Relaxed surfaces of SbAg3 (Pmmn)

Miller indices refer to the conventional cell with roughly a = 6.0 Å, b = 4.9 Å, c = 5.3 Å. A slab's termination, or an adsorbate's site, needn't be the most stable one. Unless it was free, the lattice is the bulk crystal's, which may come from another functional.

A (001) slab (12 Ag and 4 Sb atoms), relaxed in r2SCAN:
16
Lattice="4.8738 0 0 0 5.9994 0 0 0 23.2264" pbc="T T F"
Sb 3.655 1.5 7.113
Ag 3.655 4.5 7.396
Ag 1.218 0.063 8.117
Ag 1.218 2.937 8.117
Ag 3.655 0.069 9.756
Ag 3.655 2.931 9.756
Sb 1.218 4.5 10.649
Ag 1.218 1.5 10.78
Ag 3.655 4.5 12.446
Sb 3.655 1.5 12.577
Ag 1.218 3.069 13.47
Ag 1.218 5.93 13.47
Ag 3.655 3.062 15.109
Ag 3.655 5.937 15.109
Ag 1.218 1.5 15.83
Sb 1.218 4.5 16.113

A (001) slab with S added as an adsorbate (24 Ag, 1 S and 8 Sb atoms), relaxed in r2SCAN with the first 16 atoms held:
33
Lattice="4.8738 5.9994 0 -4.8738 5.9994 0 0 0 23.2264" pbc="T T F"
Sb -1.218 1.5 5.863
Sb -1.218 7.499 5.863
Ag -1.218 4.5 6.146
Ag 3.655 4.5 6.146
Ag 1.218 2.937 6.867
Ag -3.655 6.062 6.867
Ag 1.218 6.062 6.867
Ag 1.218 8.936 6.867
Ag -1.218 2.931 8.506
Ag -1.218 6.068 8.506
Ag 3.655 6.068 8.506
Ag -1.218 8.93 8.506
Sb -3.655 4.5 9.399
Sb 1.218 4.5 9.399
Ag 1.218 1.5 9.53
Ag 1.218 7.499 9.53
Sb -1.218 1.5 11.233
Sb -1.218 7.499 11.23
Ag -1.218 4.512 11.318
Ag -1.218 10.487 11.318
Ag 1.242 3.031 12.232
Ag -3.632 5.968 12.232
Ag 1.195 5.968 12.232
Ag 1.195 9.031 12.232
Ag -1.218 3.206 13.833
Ag 3.655 5.793 13.833
Ag -1.218 6.066 13.979
Ag -1.218 8.933 13.979
Ag 1.177 1.5 14.74
Ag 1.26 7.499 14.74
Sb -3.655 4.5 14.766
Sb 1.218 4.5 14.766
S -1.218 1.5 15.697

A (001) slab with S added as an adsorbate (24 Ag, 1 S and 8 Sb atoms), relaxed in r2SCAN with the first 16 atoms held:
33
Lattice="4.8738 5.9994 0 -4.8738 5.9994 0 0 0 23.2264" pbc="T T F"
Sb -1.218 1.5 5.863
Sb -1.218 7.499 5.863
Ag -1.218 4.5 6.146
Ag 3.655 4.5 6.146
Ag 1.218 2.937 6.867
Ag -3.655 6.062 6.867
Ag 1.218 6.062 6.867
Ag 1.218 8.936 6.867
Ag -1.218 2.931 8.506
Ag -1.218 6.068 8.506
Ag 3.655 6.068 8.506
Ag -1.218 8.93 8.506
Sb -3.655 4.5 9.399
Sb 1.218 4.5 9.399
Ag 1.218 1.5 9.53
Ag 1.218 7.499 9.53
Ag -1.18 4.508 11.212
Ag 3.679 4.572 11.218
Sb -1.277 7.473 11.309
Sb -1.198 1.544 11.425
Ag 1.19 9.016 12.053
Ag 1.321 3.078 12.23
Ag 1.252 5.947 12.242
Ag -3.695 5.937 12.366
Ag -1.233 5.943 13.838
Ag -1.145 9.185 13.829
Ag -1.018 3.083 13.872
Ag 3.561 6.146 14.015
Ag 1.056 7.5 14.646
Ag 1.429 1.787 14.784
Sb 1.343 10.301 14.783
Sb 1.234 4.618 14.925
S -4.659 6.087 16.083
